Relaxed point defects in Li2MgNb4O8 (P2/m)

Each is one defect in a periodic cell, named by the atoms that it adds and removes. Nearby atoms may have rearranged, and its site needn't be the most stable one. Unless it was free, the lattice is the bulk crystal's, which may come from another functional.

Nb in place of one O atom (Li12Mg6Nb25O47, charge +4, atomic moments summing to 0.9 μB), loosely relaxed in r2SCAN:
90
Lattice="-10.0375 0 -0.0819 -5.0187 8.7524 -0.0409 -0.0299 0 -10.5217" pbc="T T T"
O -8.374 5.844 -9.369
O -13.368 5.86 -9.353
O -13.368 8.747 -9.357
O -3.346 0.012 -9.33
O -10.881 1.475 -9.342
O -5.884 1.49 -9.31
O -8.363 2.907 -9.345
O -3.339 2.956 -9.299
O -10.907 4.384 -9.341
O -5.868 4.385 -9.292
O -10.921 7.29 -9.342
O -5.869 7.31 -9.301
Nb -9.211 4.377 -8.056
Nb -9.198 7.31 -8.072
Nb -6.689 0.029 -7.959
Nb -9.213 1.476 -8.023
Nb -4.188 1.486 -8.023
Nb -11.739 2.932 -7.993
Nb -4.198 4.388 -7.975
Nb -11.719 5.832 -7.997
Nb -6.725 5.841 -7.988
Nb -14.235 7.323 -8.04
Nb -1.695 0.012 -7.949
Nb -6.723 2.919 -7.947
O -8.426 5.854 -6.756
O -3.39 0.009 -6.72
O -10.851 1.482 -6.652
O -8.467 2.912 -6.717
O -3.441 2.926 -6.679
O -5.781 1.45 -6.6
O -10.812 4.403 -6.639
O -5.842 4.372 -6.61
O -10.779 7.301 -6.557
O -5.873 7.286 -6.605
O -3.443 5.869 -6.526
Nb -12.611 7.422 -5.497
Mg -10.067 2.927 -5.36
Mg -9.825 5.797 -5.364
Mg -0.362 0.044 -5.273
Mg -4.765 0.07 -5.33
Mg -5.038 2.93 -5.32
Mg -5.301 5.785 -5.311
O -11.686 5.898 -4.16
O -6.675 0.007 -4.137
O -9.321 1.446 -4.097
O -9.267 4.378 -4.076
O -9.26 7.311 -4.074
O -4.3 7.323 -4.138
O -4.244 1.483 -4.028
O -11.664 2.922 -4.01
O -6.642 2.936 -3.971
O -4.294 4.406 -4.043
O -1.688 0.001 -3.873
O -6.687 5.855 -3.925
Nb -8.404 0.025 -2.72
Nb -5.892 1.474 -2.668
Nb -8.382 2.927 -2.739
Nb -3.362 2.935 -2.69
Nb -10.914 4.388 -2.714
Nb -8.386 5.844 -2.695
Nb -3.378 5.834 -2.688
Nb -10.91 7.304 -2.705
Nb -3.371 0.014 -2.643
Nb -0.88 1.479 -2.585
Nb -5.895 4.377 -2.626
Nb -5.901 7.302 -2.613
O -6.75 0.011 -1.365
O -9.217 1.477 -1.384
O -9.237 4.382 -1.393
O -11.766 5.854 -1.408
O -14.228 7.305 -1.421
O -9.247 7.304 -1.372
O -1.715 0.013 -1.271
O -4.218 1.477 -1.344
O -6.744 2.91 -1.347
O -1.72 2.951 -1.304
O -4.193 4.391 -1.341
O -6.738 5.846 -1.314
Li -10.028 0.01 -0.083
Li -5.033 0.022 -0.07
Li -7.533 1.47 -0.078
Li -10.047 2.927 -0.106
Li -5.036 2.929 -0.057
Li -7.544 4.373 -0.082
Li -10.059 5.844 -0.112
Li -12.562 7.305 -0.119
Li -7.538 7.304 -0.079
Li -2.513 1.486 -0.041
Li -2.52 4.39 -0.041
Li -5.019 5.849 -0.04

Nb in place of one O atom (Li12Mg6Nb25O47, charge -2, atomic moments summing to 2.6 μB), loosely relaxed in r2SCAN:
90
Lattice="-10.0375 0 -0.0819 -5.0187 8.7524 -0.0409 -0.0299 0 -10.5217" pbc="T T T"
Li -10.179 2.973 -10.554
Li -12.448 4.462 -10.582
Li -10.043 5.709 -10.558
Li -12.546 7.325 -10.578
Li -8.279 1.427 -10.454
Li -2.581 1.454 -10.512
Li -7.529 4.34 -10.537
Li -5.039 5.968 -10.522
Li -7.461 7.211 -10.54
Li -5.196 8.684 -10.505
Li -4.659 3.54 -10.398
Li -9.708 8.14 -10.435
Nb -5.904 1.47 -10.198
O -8.476 2.951 -9.364
O -13.399 5.828 -9.383
O -13.492 8.701 -9.401
O -0.871 1.452 -9.25
O -3.258 2.977 -9.306
O -10.918 4.375 -9.332
O -5.885 4.486 -9.306
O -8.383 5.832 -9.341
O -10.905 7.179 -9.347
O -5.899 7.287 -9.291
O -8.281 8.681 -9.349
Nb -9.226 1.451 -7.983
Nb -4.188 1.455 -8.038
Nb -6.734 2.924 -7.978
Nb -9.233 4.375 -7.997
Nb -9.225 7.285 -7.986
Nb -4.213 7.288 -7.954
Nb -11.748 8.75 -8.02
Nb -1.718 2.912 -7.864
Nb -4.203 4.377 -7.944
Nb -11.761 5.826 -7.945
Nb -6.746 5.834 -7.905
Nb -6.738 8.745 -7.904
O -8.505 0 -6.661
O -8.508 2.906 -6.663
O -8.464 8.713 -6.664
O -10.861 1.454 -6.574
O -5.813 1.459 -6.629
O -3.444 2.946 -6.621
O -10.851 4.371 -6.573
O -8.466 5.817 -6.65
O -3.445 5.843 -6.609
O -10.824 7.255 -6.577
O -5.801 4.41 -6.532
O -5.829 7.29 -6.531
Mg -10.048 0.001 -5.362
Mg -5.038 0.003 -5.363
Mg -10.048 2.914 -5.362
Mg -5.036 2.917 -5.362
Mg -10.038 5.833 -5.358
Mg -5.018 5.835 -5.316
O -9.252 1.464 -4.092
O -4.228 1.462 -4.057
O -9.24 4.379 -4.087
O -9.241 7.293 -4.084
O -11.616 2.927 -4.017
O -6.592 2.928 -3.981
O -4.22 4.389 -4.044
O -11.608 5.842 -4.013
O -6.589 5.838 -3.973
O -4.222 7.3 -4.047
O -11.611 8.751 -4.018
O -1.581 0 -3.934
Nb -13.34 5.852 -2.78
Nb -8.335 0.004 -2.744
Nb -3.314 0 -2.699
Nb -10.873 1.463 -2.693
Nb -5.841 1.464 -2.66
Nb -8.33 2.923 -2.744
Nb -3.312 2.926 -2.703
Nb -10.856 4.383 -2.683
Nb -8.319 5.827 -2.739
Nb -10.856 7.294 -2.68
Nb -5.838 4.382 -2.644
Nb -5.839 7.294 -2.643
O -9.217 1.467 -1.413
O -11.715 2.929 -1.369
O -9.168 4.376 -1.376
O -4.121 4.422 -1.357
O -11.704 5.839 -1.363
O -14.191 7.303 -1.416
O -9.139 7.258 -1.392
O -11.731 8.751 -1.363
O -1.678 0.002 -1.286
O -4.137 1.468 -1.333
O -6.706 2.936 -1.326
O -6.683 5.839 -1.321

O in place of one Li atom (Li11Mg6Nb24O49, charge -1), loosely relaxed in r2SCAN:
90
Lattice="-10.0375 0 -0.0819 -5.0187 8.7524 -0.0409 -0.0299 0 -10.5217" pbc="T T T"
Li -5.054 2.917 -10.559
Li -10.076 5.833 -10.6
O -11.088 1.79 -9.395
O -8.363 2.963 -9.361
O -13.381 5.789 -9.405
O -6.067 6.964 -9.359
O -13.085 8.751 -9.44
O -3.416 0.002 -9.313
O -5.876 1.475 -9.276
O -3.412 2.949 -9.28
O -5.93 4.324 -9.272
O -10.948 4.433 -9.309
O -8.426 5.805 -9.323
O -10.893 7.278 -9.317
O -0.085 0.001 -8.588
Nb -9.193 1.569 -8.119
Nb -4.173 7.187 -8.079
Nb -1.868 0.003 -7.968
Nb -4.239 1.47 -7.969
Nb -9.25 4.387 -8.013
Nb -4.234 4.37 -7.974
Nb -11.765 5.837 -7.958
Nb -9.257 7.289 -8.009
Nb -6.724 0 -7.936
Nb -6.747 2.922 -7.916
Nb -1.754 2.964 -7.883
Nb -6.771 5.791 -7.926
O -8.49 0.002 -6.773
O -10.852 1.477 -6.677
O -8.478 2.935 -6.679
O -8.492 5.832 -6.671
O -3.502 0.002 -6.629
O -5.846 1.462 -6.555
O -3.477 2.925 -6.629
O -10.86 4.383 -6.591
O -5.843 4.373 -6.551
O -3.462 5.82 -6.64
O -10.862 7.291 -6.595
O -5.835 7.279 -6.637
Mg -10.044 0 -5.414
Mg -10.057 2.907 -5.361
Mg -5.048 0.001 -5.304
Mg -5.031 2.921 -5.306
Mg -10.047 5.834 -5.347
Mg -5.039 5.849 -5.32
O -9.243 1.454 -4.102
O -4.225 1.461 -4.058
O -9.239 4.38 -4.099
O -4.22 4.376 -4.059
O -9.243 7.294 -4.098
O -4.224 7.3 -4.062
O -6.597 0.002 -3.977
O -11.605 2.91 -4.019
O -6.586 2.92 -3.982
O -11.604 5.834 -4.023
O -6.587 5.844 -3.978
O -1.565 0 -3.944
Nb -8.322 2.922 -2.75
Nb -13.341 5.83 -2.791
Nb -13.352 8.75 -2.774
Nb -3.311 0.001 -2.705
Nb -10.853 1.447 -2.677
Nb -3.307 2.912 -2.699
Nb -10.852 4.375 -2.688
Nb -8.325 5.838 -2.741
Nb -10.854 7.293 -2.685
Nb -5.834 1.46 -2.645
Nb -5.833 4.377 -2.648
Nb -5.831 7.303 -2.635
O -14.158 7.256 -1.461
O -9.141 1.495 -1.42
O -11.713 2.928 -1.383
O -9.163 4.378 -1.382
O -11.706 5.834 -1.374
O -9.165 7.292 -1.379
O -6.68 0.003 -1.341
O -1.716 0.002 -1.325
O -4.148 1.461 -1.338
O -6.688 2.922 -1.332
O -4.144 4.375 -1.342
O -6.695 5.827 -1.343
Li -10.075 2.852 -0.155
Li -12.595 7.353 -0.175
Li -7.567 1.39 -0.135
Li -2.443 1.459 -0.074
Li -12.542 4.372 -0.114
Li -7.527 4.37 -0.076
Li -5.059 5.886 -0.108
Li -7.472 7.264 -0.109
Li -5.037 0.001 -0.045

O in place of one Li atom (Li11Mg6Nb24O49, charge -3), loosely relaxed in r2SCAN:
90
Lattice="-10.0375 0 -0.0819 -5.0187 8.7524 -0.0409 -0.0299 0 -10.5217" pbc="T T T"
Li -5.02 5.885 -10.557
Li -12.587 7.364 -10.605
Li -2.505 1.504 -10.529
Li -7.432 7.392 -10.539
O -5.935 1.453 -9.279
O -8.417 2.895 -9.327
O -3.398 2.922 -9.276
O -10.963 4.369 -9.314
O -8.399 5.823 -9.283
O -3.407 5.843 -9.26
O -10.949 7.286 -9.31
O -13.395 8.73 -9.303
O -8.396 8.743 -9.293
O -0.954 1.471 -9.16
O -5.948 4.387 -9.23
O -6.011 7.236 -8.969
Nb -9.276 1.437 -8.012
Nb -4.248 1.462 -7.969
Nb -9.275 4.359 -8.013
Nb -4.25 4.382 -7.95
Nb -11.795 5.831 -7.952
Nb -9.262 7.287 -7.998
Nb -6.778 2.902 -7.915
Nb -1.764 2.922 -7.858
Nb -4.253 7.293 -7.918
Nb -11.785 8.745 -7.945
Nb -1.766 0.003 -7.803
Nb -6.795 5.808 -7.811
O -8.501 0.004 -6.651
O -8.514 2.897 -6.684
O -3.512 0.008 -6.611
O -10.875 1.465 -6.574
O -5.859 1.457 -6.559
O -3.497 2.919 -6.629
O -10.878 4.37 -6.598
O -8.541 5.807 -6.646
O -3.482 5.83 -6.605
O -10.873 7.286 -6.598
O -5.861 4.349 -6.525
O -5.855 7.292 -6.464
Mg -5.042 0.007 -5.293
Mg -10.037 2.914 -5.328
Mg -5.038 2.933 -5.288
Mg -10.041 5.835 -5.329
Mg -5.044 5.871 -5.213
Mg -5.038 8.741 -5.219
O -9.222 1.484 -4.092
O -4.227 1.492 -4.095
O -9.213 4.384 -4.123
O -4.212 4.381 -4.07
O -11.564 5.833 -4.061
O -9.226 7.306 -4.123
O -6.575 0.024 -4.009
O -11.591 2.93 -4.035
O -6.588 2.946 -3.996
O -4.214 7.311 -4.01
O -1.546 0.011 -3.873
O -6.572 5.862 -3.921
Nb -13.267 5.826 -2.814
Nb -8.275 0.016 -2.731
Nb -3.326 0.05 -2.72
Nb -10.853 1.493 -2.655
Nb -5.83 1.489 -2.659
Nb -8.31 2.936 -2.742
Nb -3.299 2.947 -2.701
Nb -10.82 4.384 -2.695
Nb -8.307 5.848 -2.724
Nb -10.821 7.307 -2.699
Nb -5.828 4.389 -2.624
Nb -5.784 7.353 -2.362
O -13.728 7.244 -1.528
O -1.929 0.327 -1.354
O -9.123 1.519 -1.403
O -11.696 2.973 -1.354
O -9.17 4.372 -1.362
O -11.624 5.815 -1.372
O -9.163 7.319 -1.357
O -6.629 0.043 -1.324
O -4.191 1.516 -1.334
O -6.682 2.91 -1.313
O -4.123 4.386 -1.313
O -6.825 5.614 -1.312
O -5.644 7.518 -0.56
Li -12.52 4.41 -0.153
Li -4.979 0.015 -0.107
Li -7.596 1.405 -0.103
Li -10.027 2.796 -0.12
Li -5.022 2.926 -0.088
Li -7.548 4.351 -0.062
Li -9.992 5.841 -0.14

O in place of one Li atom (Li11Mg6Nb24O49, charge -2, atomic moments summing to 0.8 μB), loosely relaxed in r2SCAN:
90
Lattice="-10.0375 0 -0.0819 -5.0187 8.7524 -0.0409 -0.0299 0 -10.5217" pbc="T T T"
Li -7.583 4.346 -10.574
Li -12.632 7.369 -10.594
Li -2.471 1.469 -10.503
Li -5.028 5.779 -10.507
Li -7.503 7.361 -10.51
O -3.368 0.005 -9.255
O -5.926 1.467 -9.286
O -8.409 2.908 -9.334
O -3.392 2.937 -9.279
O -10.954 4.387 -9.322
O -8.388 5.843 -9.293
O -3.402 5.858 -9.264
O -10.94 7.301 -9.316
O -13.39 8.743 -9.306
O -0.943 1.485 -9.165
O -5.938 4.403 -9.244
O -5.995 7.273 -8.953
Nb -9.265 1.454 -8.009
Nb -4.242 1.475 -7.969
Nb -9.265 4.373 -8.015
Nb -11.786 5.848 -7.956
Nb -9.258 7.302 -7.996
Nb -6.757 0.008 -7.906
Nb -6.771 2.918 -7.918
Nb -1.756 2.938 -7.862
Nb -4.244 4.397 -7.949
Nb -4.243 7.308 -7.91
Nb -1.757 0.022 -7.795
Nb -6.786 5.823 -7.813
O -8.504 2.914 -6.683
O -8.49 0.019 -6.647
O -3.503 0.023 -6.609
O -10.87 1.481 -6.571
O -5.853 1.471 -6.558
O -3.488 2.933 -6.629
O -10.872 4.384 -6.6
O -8.531 5.822 -6.648
O -3.47 5.841 -6.604
O -10.868 7.298 -6.596
O -5.856 4.364 -6.522
O -5.85 7.303 -6.454
Mg -5.035 0.011 -5.302
Mg -10.042 2.922 -5.342
Mg -5.028 2.933 -5.299
Mg -10.046 5.843 -5.341
Mg -5.038 5.868 -5.231
Mg -5.039 8.747 -5.234
O -9.231 1.472 -4.096
O -4.219 1.488 -4.081
O -9.223 4.383 -4.121
O -4.213 4.389 -4.058
O -11.569 5.834 -4.051
O -9.22 7.305 -4.111
O -6.566 0.019 -4.01
O -11.599 2.932 -4.033
O -6.582 2.931 -3.997
O -4.201 7.307 -4.002
O -1.552 0.016 -3.859
O -6.561 5.865 -3.889
Nb -8.263 0.019 -2.755
Nb -8.318 2.925 -2.752
Nb -13.262 5.833 -2.818
Nb -3.323 0.054 -2.719
Nb -10.856 1.502 -2.669
Nb -5.826 1.474 -2.659
Nb -3.302 2.945 -2.699
Nb -10.829 4.379 -2.697
Nb -8.318 5.822 -2.738
Nb -10.82 7.305 -2.697
Nb -5.841 4.364 -2.636
Nb -5.783 7.342 -2.347
O -13.779 7.274 -1.56
O -1.884 0.298 -1.368
O -9.126 1.506 -1.418
O -11.698 2.964 -1.364
O -9.179 4.367 -1.383
O -6.854 5.566 -1.362
O -11.646 5.82 -1.387
O -9.152 7.312 -1.367
O -6.642 0.033 -1.338
O -4.18 1.5 -1.347
O -6.682 2.897 -1.334
O -4.13 4.392 -1.324
O -5.718 7.368 -0.548
Li -4.997 0.01 -0.073
Li -7.612 1.395 -0.084
Li -10.032 2.783 -0.097
Li -5.019 2.908 -0.063
Li -12.528 4.401 -0.127
Li -10.013 5.84 -0.111

O in place of one Mg atom (Li12Mg5Nb24O49, charge -2), loosely relaxed in r2SCAN:
90
Lattice="-10.0375 0 -0.0819 -5.0187 8.7524 -0.0409 -0.0299 0 -10.5217" pbc="T T T"
Li -5.033 2.931 -10.561
Li -7.546 4.399 -10.582
Li -7.536 7.308 -10.554
Li -5.049 5.86 -10.529
O -8.38 0.038 -9.383
O -10.922 1.503 -9.375
O -8.381 2.944 -9.378
O -10.949 4.43 -9.375
O -13.423 5.882 -9.373
O -8.403 5.863 -9.368
O -10.916 7.32 -9.366
O -3.36 0.033 -9.313
O -5.889 1.492 -9.332
O -3.388 2.97 -9.322
O -5.902 4.401 -9.304
O -5.914 7.329 -9.235
Nb -9.226 1.501 -8.052
Nb -9.266 4.395 -8.063
Nb -6.725 0.038 -7.984
Nb -4.21 1.493 -8.005
Nb -6.744 2.934 -7.961
Nb -4.24 4.425 -7.976
Nb -11.775 5.883 -7.99
Nb -9.232 7.32 -8.034
Nb -14.225 7.379 -8.043
Nb -1.714 0.098 -7.887
Nb -1.743 2.982 -7.943
Nb -6.791 5.824 -7.905
O -8.356 0.077 -6.787
O -3.467 0.042 -6.665
O -10.905 1.619 -6.75
O -8.49 2.943 -6.72
O -3.47 2.956 -6.666
O -10.876 4.401 -6.656
O -8.565 5.799 -6.719
O -5.824 1.477 -6.6
O -5.85 4.314 -6.59
O -3.465 5.888 -6.638
O -10.845 7.319 -6.627
O -5.57 7.935 -6.45
O -6.413 6.774 -6.105
Mg -10.035 8.75 -5.351
Mg -10.026 2.728 -5.346
Mg -5.031 2.93 -5.304
Mg -10.062 5.792 -5.343
Mg -4.911 5.903 -5.211
O -9.226 4.364 -4.068
O -9.235 7.277 -4.072
O -9.181 1.503 -3.99
O -4.217 1.457 -4.036
O -11.592 2.901 -4.002
O -4.205 4.365 -4.012
O -11.604 5.819 -3.991
O -11.594 8.746 -4.005
O -6.572 2.921 -3.939
O -6.574 5.786 -3.868
O -4.159 7.219 -3.92
O -6.643 8.733 -3.871
Nb -13.35 8.741 -2.779
Nb -10.837 1.429 -2.676
Nb -8.314 2.916 -2.692
Nb -3.289 2.9 -2.665
Nb -10.837 4.358 -2.662
Nb -13.327 5.814 -2.708
Nb -8.315 5.823 -2.691
Nb -10.851 7.284 -2.662
Nb -8.324 8.739 -2.694
Nb -5.829 1.446 -2.618
Nb -5.816 4.363 -2.579
Nb -5.821 7.291 -2.611
O -9.153 1.448 -1.352
O -14.172 7.295 -1.372
O -4.141 1.45 -1.301
O -11.69 2.899 -1.346
O -6.673 2.906 -1.279
O -4.122 4.35 -1.279
O -9.159 4.373 -1.331
O -11.684 5.824 -1.328
O -6.676 5.837 -1.268
O -9.169 7.285 -1.338
O -11.709 8.746 -1.35
O -6.681 8.747 -1.284
Li -10.029 0.01 -0.085
Li -5.003 0.011 -0.055
Li -7.528 1.466 -0.084
Li -10.023 2.922 -0.112
Li -12.542 4.39 -0.106
Li -10.024 5.86 -0.092
Li -12.538 7.319 -0.116
Li -2.491 1.453 -0.031

O in place of one Mg atom (Li12Mg5Nb24O49, charge -4), loosely relaxed in r2SCAN:
90
Lattice="-10.0375 0 -0.0819 -5.0187 8.7524 -0.0409 -0.0299 0 -10.5217" pbc="T T T"
Li -10.084 2.875 -10.598
Li -7.539 4.398 -10.566
Li -12.584 7.302 -10.618
Li -5.016 2.941 -10.533
Li -2.547 4.373 -10.521
Li -7.537 7.345 -10.469
Li -0.072 0.031 -10.392
Li -2.475 1.396 -10.443
Li -5.054 5.874 -10.447
O -8.333 0.05 -9.432
O -10.904 1.493 -9.361
O -5.826 1.517 -9.387
O -8.366 2.923 -9.432
O -10.97 4.373 -9.424
O -8.425 5.826 -9.415
O -10.896 7.284 -9.441
O -3.357 0.006 -9.298
O -3.369 2.951 -9.322
O -5.874 4.392 -9.329
O -3.38 5.847 -9.32
O -5.903 7.331 -9.121
Nb -6.638 0.055 -8.069
Nb -9.198 1.48 -8.063
Nb -9.305 4.334 -8.113
Nb -9.25 7.288 -8.06
Nb -4.169 1.475 -8.005
Nb -6.723 2.944 -7.982
Nb -4.232 4.437 -7.957
Nb -11.775 5.846 -8.022
Nb -14.128 7.426 -8.007
Nb -1.732 2.914 -7.936
Nb -6.861 5.789 -7.899
Nb -6.629 8.596 -7.514
O -8.116 0.177 -6.833
O -8.71 5.681 -6.78
O -10.864 1.61 -6.691
O -8.472 2.935 -6.736
O -3.456 2.946 -6.653
O -10.896 4.352 -6.664
O -10.856 7.299 -6.654
O -3.546 0.029 -6.628
O -5.791 1.496 -6.621
O -5.853 4.35 -6.563
O -3.413 5.867 -6.627
O -6.886 6.914 -6.306
O -5.074 8.015 -6.326
Mg -9.992 2.748 -5.364
Mg -10.111 5.784 -5.382
Mg -5.22 6.307 -5.392
Mg -5.082 0.008 -5.342
Mg -5.008 3 -5.32
O -9.236 4.366 -4.077
O -9.256 7.28 -4.081
O -9.185 1.505 -3.987
O -4.227 1.459 -4.038
O -11.595 2.897 -4.001
O -6.577 2.927 -3.952
O -4.198 4.353 -3.978
O -11.613 5.818 -3.997
O -11.61 8.749 -4.007
O -6.572 5.825 -3.895
O -4.175 7.224 -3.892
O -6.64 8.73 -3.87
Nb -13.357 8.744 -2.769
Nb -10.844 1.431 -2.673
Nb -8.319 2.921 -2.698
Nb -3.299 2.895 -2.665
Nb -10.846 4.356 -2.669
Nb -13.345 5.808 -2.725
Nb -8.326 5.832 -2.708
Nb -10.86 7.285 -2.67
Nb -8.331 8.741 -2.703
Nb -5.834 1.456 -2.627
Nb -5.815 4.373 -2.6
Nb -5.825 7.295 -2.591
O -9.159 1.456 -1.358
O -11.696 2.896 -1.354
O -9.166 4.38 -1.352
O -14.176 7.289 -1.365
O -9.175 7.288 -1.355
O -6.689 0 -1.321
O -4.147 1.444 -1.313
O -6.676 2.917 -1.298
O -4.13 4.346 -1.289
O -11.696 5.819 -1.347
O -6.687 5.837 -1.277
O -6.691 8.747 -1.279
Li -7.519 1.478 -0.078
Li -10.035 5.845 -0.087
Li -4.958 0.008 -0.042

O in place of one Mg atom (Li12Mg5Nb24O49, charge -3, atomic moments summing to 0.9 μB), loosely relaxed in r2SCAN:
90
Lattice="-10.0375 0 -0.0819 -5.0187 8.7524 -0.0409 -0.0299 0 -10.5217" pbc="T T T"
Li -5.018 2.931 -10.551
Li -2.48 1.4 -10.467
Li -2.538 4.368 -10.537
Li -5.046 5.854 -10.493
Li -7.543 7.337 -10.505
Li -0.065 0.031 -10.434
O -8.351 0.042 -9.408
O -5.842 1.506 -9.369
O -8.38 2.902 -9.394
O -10.961 4.37 -9.404
O -13.413 5.843 -9.402
O -8.415 5.822 -9.401
O -10.9 7.281 -9.424
O -3.35 0.005 -9.287
O -3.371 2.947 -9.315
O -5.885 4.385 -9.325
O -0.874 1.461 -9.234
O -5.913 7.339 -9.134
Nb -6.65 0.04 -8.051
Nb -9.292 4.341 -8.094
Nb -9.253 7.284 -8.059
Nb -9.202 1.474 -8.026
Nb -4.184 1.475 -8.004
Nb -6.729 2.932 -7.974
Nb -4.238 4.424 -7.963
Nb -11.77 5.839 -8.016
Nb -14.122 7.378 -8.038
Nb -1.737 2.928 -7.925
Nb -6.84 5.787 -7.91
Nb -6.71 8.647 -7.61
O -8.138 0.105 -6.808
O -8.665 5.703 -6.762
O -10.898 1.633 -6.685
O -8.475 2.927 -6.723
O -3.466 2.947 -6.657
O -10.89 4.367 -6.662
O -10.85 7.296 -6.654
O -3.545 0.025 -6.639
O -5.8 1.486 -6.621
O -5.86 4.347 -6.58
O -3.441 5.877 -6.631
O -5.162 8.112 -6.425
O -6.814 6.946 -6.308
Mg -10.092 5.787 -5.365
Mg -5.174 6.328 -5.37
Mg -5.074 0.009 -5.323
Mg -10.005 2.746 -5.338
Mg -5.013 3.006 -5.306
O -9.233 4.365 -4.075
O -9.249 7.282 -4.081
O -9.182 1.505 -3.981
O -4.223 1.458 -4.036
O -11.594 2.9 -3.994
O -4.193 4.356 -3.98
O -11.608 5.819 -3.995
O -11.607 8.75 -4.001
O -6.575 2.927 -3.949
O -6.564 5.829 -3.902
O -4.17 7.238 -3.903
O -6.636 8.733 -3.87
Nb -13.353 8.747 -2.766
Nb -10.843 1.433 -2.669
Nb -8.315 2.924 -2.693
Nb -3.295 2.897 -2.661
Nb -10.841 4.358 -2.663
Nb -13.339 5.81 -2.728
Nb -8.318 5.835 -2.707
Nb -10.855 7.284 -2.666
Nb -8.326 8.74 -2.7
Nb -5.832 1.457 -2.622
Nb -5.811 4.376 -2.602
Nb -5.825 7.298 -2.592
O -14.172 7.288 -1.366
O -6.689 -0.001 -1.315
O -4.145 1.445 -1.306
O -9.157 1.456 -1.348
O -11.691 2.896 -1.343
O -6.674 2.92 -1.292
O -9.158 4.381 -1.345
O -4.127 4.351 -1.287
O -11.692 5.82 -1.341
O -6.682 5.838 -1.277
O -9.171 7.288 -1.348
O -6.687 8.749 -1.273
Li -4.958 0.006 -0.056
Li -7.523 1.472 -0.086
Li -10.055 2.87 -0.082
Li -7.514 4.389 -0.061
Li -10.03 5.842 -0.099
Li -12.546 7.303 -0.12

O in place of one Nb atom (Li12Mg6Nb23O49, charge -1), loosely relaxed in r2SCAN:
90
Lattice="-10.0375 0 -0.0819 -5.0187 8.7524 -0.0409 -0.0299 0 -10.5217" pbc="T T T"
Li -12.53 7.28 -10.57
Li -7.642 7.358 -10.582
Li -2.625 1.389 -10.541
Li -7.509 1.464 -10.527
Li -10.435 8.747 -10.134
O -5.895 1.86 -9.376
O -13.388 5.892 -9.371
O -10.909 6.886 -9.418
O -13.531 8.751 -9.41
O -8.371 2.855 -9.328
O -3.37 2.925 -9.262
O -10.911 4.244 -9.302
O -5.887 4.502 -9.261
O -8.388 5.818 -9.301
O -5.935 7.316 -9.254
O -8.428 8.748 -9.336
O -0.916 1.427 -9.216
Nb -9.269 1.391 -8.052
Nb -6.658 3.023 -7.95
Nb -9.204 4.308 -8.022
Nb -4.183 4.439 -7.981
Nb -11.678 5.724 -7.991
Nb -9.344 7.254 -7.985
Nb -4.25 7.356 -8.011
O -10.644 8.75 -8.005
Nb -4.326 1.494 -7.944
Nb -1.751 2.864 -7.877
Nb -6.766 5.88 -7.917
Nb -6.833 8.75 -7.919
O -8.455 2.818 -6.73
O -3.458 2.949 -6.653
O -8.478 5.796 -6.696
O -3.434 5.929 -6.687
O -13.541 8.75 -6.714
O -8.481 8.749 -6.72
O -10.863 1.432 -6.624
O -10.828 4.26 -6.645
O -5.804 4.486 -6.601
O -5.844 7.313 -6.586
O -5.899 1.837 -6.503
O -10.915 6.911 -6.545
Mg -11.587 8.749 -6.126
Mg -10.019 2.901 -5.336
Mg -4.995 5.846 -5.294
Mg -9.926 5.872 -5.266
Mg -5.071 8.751 -5.288
Mg -4.909 2.877 -5.225
O -9.229 1.452 -4.076
O -9.208 4.357 -4.073
O -11.585 2.916 -3.989
O -4.188 4.392 -4.031
O -11.583 5.824 -3.985
O -9.166 7.231 -3.985
O -4.209 7.299 -4.035
O -11.647 8.751 -4.044
O -4.149 1.517 -3.943
O -6.563 2.926 -3.944
O -6.564 5.834 -3.947
O -6.577 8.75 -3.949
Nb -10.842 1.456 -2.652
Nb -8.299 2.91 -2.708
Nb -10.83 4.373 -2.656
Nb -13.319 5.838 -2.749
Nb -8.296 5.823 -2.687
Nb -10.824 7.297 -2.677
Nb -8.325 8.748 -2.728
Nb -13.334 8.75 -2.742
Nb -5.805 1.45 -2.635
Nb -3.278 2.922 -2.645
Nb -5.811 4.374 -2.615
Nb -5.822 7.291 -2.61
O -11.69 5.831 -1.361
O -14.171 7.29 -1.386
O -9.142 7.276 -1.371
O -9.154 1.459 -1.346
O -4.124 1.469 -1.329
O -11.679 2.92 -1.325
O -6.67 2.919 -1.319
O -9.141 4.358 -1.33
O -4.122 4.39 -1.288
O -6.66 5.83 -1.285
O -11.691 8.751 -1.345
O -6.687 8.751 -1.296
Li -10.009 0.003 -0.112
Li -10.017 2.893 -0.103
Li -4.95 2.94 -0.094
Li -12.512 4.367 -0.112
Li -7.494 4.382 -0.074
Li -9.968 5.809 -0.137
Li -4.993 5.857 -0.06
